Relaxed structures: P-3m1 Ho2O2Se(0001) on P63mc GaN(0001)A

3 cells of Ho2O2Se(0001) on 4 of GaN(0001)A, with [01-10] along [11-20]; the film is strained by −3.0% and −3.0% in the plane and +2.3% along its normal. The learned potential PET-MAD placed the film on the substrate, for up to three pairs of terminations. DFT then relaxed up to 6 Å on each side of the interface, with the rest of the substrate held and the rest of the film rigid, and the same atoms of each slab alone.

The interface (36 Ga, 18 Ho, 36 N, 18 O and 9 Se atoms), relaxed in r2SCAN+rVV10:
117
Lattice="6.3647 0 0 -3.1824 5.512 0 0 0 57.6" pbc="T T F"
Ga 3.207 3.675 6.589
N 3.183 3.672 8.521
N 1.587 0.918 8.668
N 4.774 0.918 8.667
N -0.002 3.671 8.669
Ga -0.001 1.836 9.062
Ga 3.182 1.805 9.113
Ga -1.565 4.608 9.114
Ga 1.565 4.607 9.111
N 0.001 1.837 11.126
N 3.183 1.847 11.121
N -1.599 4.588 11.122
N 1.6 4.588 11.121
Ga 1.589 0.92 11.694
Ga 4.778 0.92 11.693
Ga 0.001 3.671 11.694
Ga 3.183 3.675 11.718
N 1.591 0.919 13.677
N 4.774 0.919 13.677
N 0 3.675 13.677
N 3.182 3.675 13.677
Ga 0 1.837 14.316
Ga 3.182 1.837 14.316
Ga -1.591 4.593 14.316
Ga 1.591 4.593 14.316
N 0 1.837 16.269
N 3.182 1.837 16.269
N -1.591 4.593 16.269
N 1.591 4.593 16.269
Ga 1.591 0.919 16.908
Ga 4.774 0.919 16.908
Ga 0 3.675 16.908
Ga 3.182 3.675 16.908
N 1.591 0.919 18.86
N 4.774 0.919 18.86
N 0 3.675 18.86
N 3.182 3.675 18.86
Ga 0 1.837 19.499
Ga 3.182 1.837 19.499
Ga -1.591 4.593 19.499
Ga 1.591 4.593 19.499
N 0 1.837 21.452
N 3.182 1.837 21.452
N -1.591 4.593 21.452
N 1.591 4.593 21.452
Ga 1.591 0.919 22.091
Ga 4.774 0.919 22.091
Ga 0 3.675 22.091
Ga 3.182 3.675 22.091
N 1.591 0.919 24.043
N 4.774 0.919 24.043
N 0 3.675 24.043
N 3.182 3.675 24.043
Ga 0 1.837 24.682
Ga 3.182 1.837 24.682
Ga -1.591 4.593 24.682
Ga 1.591 4.593 24.682
N 3.203 1.812 26.64
N 0.011 1.868 26.64
N -1.623 4.587 26.64
N 1.591 4.593 26.619
Ga 1.591 0.918 27.231
Ga 4.815 0.897 27.278
Ga 3.143 3.649 27.278
Ga -0.003 3.721 27.278
N 1.591 0.918 29.2
N 4.885 0.894 29.223
N 3.105 3.589 29.223
N -0.036 3.783 29.224
Ga 3.251 1.747 29.73
Ga 0.042 1.942 29.731
Ga -1.704 4.577 29.73
Ho 1.591 4.594 30.572
O 3.495 1.27 31.583
O 0.331 2.389 31.583
O -2.239 4.604 31.583
Ho 1.59 0.917 32.681
Ho 4.772 2.755 32.693
Se 5.8 0.862 34.468
Se 2.619 2.813 34.468
Se -0.466 4.592 34.468
Ho 3.711 0.925 36.464
Ho 0.529 2.755 36.465
Ho -2.646 4.596 36.465
O 1.592 0.921 37.067
O -1.591 2.758 37.067
O 1.592 4.595 37.067
O 3.713 0.922 38.766
O 0.53 2.759 38.766
O -2.652 4.596 38.766
Ho 1.591 0.921 39.364
Ho -1.591 2.759 39.364
Ho 1.592 4.596 39.364
Se -0.53 0.92 41.367
Se 2.653 2.757 41.367
Se -0.53 4.595 41.367
Ho 3.713 0.92 43.371
Ho 0.531 2.758 43.371
Ho -2.651 4.595 43.371
O 1.592 0.921 43.968
O -1.591 2.758 43.968
O 1.592 4.595 43.968
O 3.713 0.922 45.668
O 0.53 2.759 45.668
O -2.652 4.596 45.668
Ho 1.589 0.92 46.287
Ho 4.771 2.758 46.287
Ho 1.589 4.595 46.287
Se -0.529 0.921 48.313
Se 2.653 2.758 48.313
Se -0.529 4.596 48.313
Ho 3.713 0.919 50.342
Ho 0.531 2.756 50.342
Ho -2.652 4.593 50.342
O 1.593 0.919 50.969
O -1.59 2.757 50.969
O 1.593 4.594 50.969

The strained slab of P-3m1 Ho2O2Se(0001) alone (18 Ho, 18 O and 9 Se atoms), relaxed in r2SCAN+rVV10:
45
Lattice="6.3647 0 0 -3.1824 5.512 0 0 0 33.6" pbc="T T F"
O 3.712 0.918 7.297
O 0.529 2.755 7.297
O 3.712 4.593 7.297
Ho 1.59 0.918 7.915
Ho 4.772 2.755 7.915
Ho 1.59 4.593 7.915
Se 5.833 0.918 9.907
Se 2.651 2.755 9.907
Se -0.532 4.592 9.907
Ho 3.712 0.918 11.903
Ho 0.529 2.755 11.903
Ho 3.712 4.592 11.903
O 1.59 0.917 12.499
O 4.772 2.755 12.499
O 1.59 4.592 12.499
O 3.711 0.918 14.199
O 0.529 2.756 14.199
O 3.711 4.593 14.199
Ho 1.59 0.918 14.796
Ho 4.772 2.756 14.796
Ho 1.59 4.593 14.796
Se 5.833 0.917 16.799
Se 2.651 2.754 16.799
Se -0.531 4.591 16.799
Ho 3.712 0.917 18.804
Ho 0.529 2.755 18.804
Ho 3.712 4.592 18.804
O 1.59 0.917 19.4
O 4.772 2.755 19.4
O 1.59 4.592 19.4
O 3.711 0.918 21.1
O 0.529 2.756 21.1
O 3.711 4.593 21.1
Ho 1.587 0.917 21.719
Ho 4.769 2.755 21.719
Ho 1.587 4.592 21.719
Se 5.834 0.918 23.746
Se 2.651 2.755 23.746
Se -0.531 4.592 23.746
Ho 3.711 0.915 25.775
Ho 0.529 2.753 25.775
Ho 3.711 4.59 25.775
O 1.591 0.916 26.402
O 4.773 2.754 26.402
O 1.591 4.591 26.402

The interface (36 Ga, 18 Ho, 36 N, 18 O and 9 Se atoms), relaxed in r2SCAN+rVV10:
117
Lattice="6.3647 0 0 -3.1824 5.512 0 0 0 56" pbc="T T F"
N 1.593 0.886 6.624
N -0.026 3.689 6.626
N 3.21 3.69 6.624
Ga 0.217 1.96 7.231
Ga 2.969 1.961 7.23
Ga 1.592 4.343 7.231
Ga -1.589 4.594 7.169
N -0.011 1.831 9.165
N 3.195 1.831 9.164
N -1.59 4.594 9.188
N 1.592 4.606 9.164
Ga 1.593 0.893 9.799
Ga 4.774 0.918 9.797
Ga -0.022 3.688 9.798
Ga 3.207 3.688 9.799
N 1.591 0.919 11.747
N 4.774 0.919 11.747
N 0 3.675 11.747
N 3.182 3.675 11.747
Ga 0 1.837 12.386
Ga 3.182 1.837 12.386
Ga -1.591 4.593 12.386
Ga 1.591 4.593 12.386
N 0 1.837 14.339
N 3.182 1.837 14.339
N -1.591 4.593 14.339
N 1.591 4.593 14.339
Ga 1.591 0.919 14.978
Ga 4.774 0.919 14.978
Ga 0 3.675 14.978
Ga 3.182 3.675 14.978
N 1.591 0.919 16.93
N 4.774 0.919 16.93
N 0 3.675 16.93
N 3.182 3.675 16.93
Ga 0 1.837 17.569
Ga 3.182 1.837 17.569
Ga -1.591 4.593 17.569
Ga 1.591 4.593 17.569
N 0 1.837 19.521
N 3.182 1.837 19.521
N -1.591 4.593 19.521
N 1.591 4.593 19.521
Ga 1.591 0.919 20.16
Ga 4.774 0.919 20.16
Ga 0 3.675 20.16
Ga 3.182 3.675 20.16
N 1.591 0.919 22.113
N 4.774 0.919 22.113
N 0 3.675 22.113
N 3.182 3.675 22.113
Ga 0 1.837 22.752
Ga 3.182 1.837 22.752
Ga -1.591 4.593 22.752
Ga 1.591 4.593 22.752
N 0.007 1.836 24.696
N 3.225 1.839 24.698
N -1.565 4.624 24.697
N 1.618 4.568 24.7
Ga 4.801 0.887 25.345
Ga 1.617 0.96 25.336
Ga 0.007 3.672 25.335
Ga 3.233 3.675 25.333
N 4.818 0.818 27.296
N 1.641 1.034 27.279
N -0.015 3.671 27.273
N 3.298 3.675 27.289
Ga 3.301 1.837 27.908
Ga 1.634 4.455 27.882
Ga -1.531 4.723 27.89
Ga -0.016 1.84 27.987
O 1.688 3.977 29.71
O -1.459 5.138 29.729
N -0.229 1.808 29.849
O 3.546 1.825 29.815
Ho 4.889 0.214 30.8
Ho 1.668 1.803 30.805
Ho -1.465 3.394 30.822
Se 2.825 3.672 32.774
Se -0.353 5.455 32.778
Se -0.324 1.801 32.932
Ho 3.913 1.806 34.824
Ho 0.735 3.646 34.831
Ho -2.447 5.477 34.832
O 1.795 1.806 35.427
O -1.388 3.643 35.427
O 1.795 5.48 35.427
O 3.916 1.806 37.126
O 0.733 3.644 37.126
O -2.449 5.481 37.126
Ho 1.794 1.806 37.724
Ho -1.388 3.644 37.724
Ho 1.794 5.481 37.724
Se -0.327 1.805 39.727
Se 2.856 3.642 39.727
Se -0.327 5.479 39.727
Ho 3.916 1.805 41.731
Ho 0.734 3.643 41.731
Ho -2.449 5.48 41.731
O 1.795 1.806 42.328
O -1.388 3.643 42.328
O 1.795 5.48 42.328
O 3.916 1.806 44.028
O 0.733 3.644 44.028
O -2.449 5.481 44.028
Ho 1.792 1.805 44.647
Ho -1.391 3.643 44.647
Ho 1.792 5.48 44.647
Se -0.327 1.806 46.673
Se 2.856 3.643 46.673
Se -0.327 5.48 46.673
Ho 3.916 1.804 48.702
Ho 0.734 3.641 48.702
Ho -2.449 5.478 48.702
O 1.796 1.804 49.33
O -1.387 3.642 49.33
O 1.796 5.479 49.33
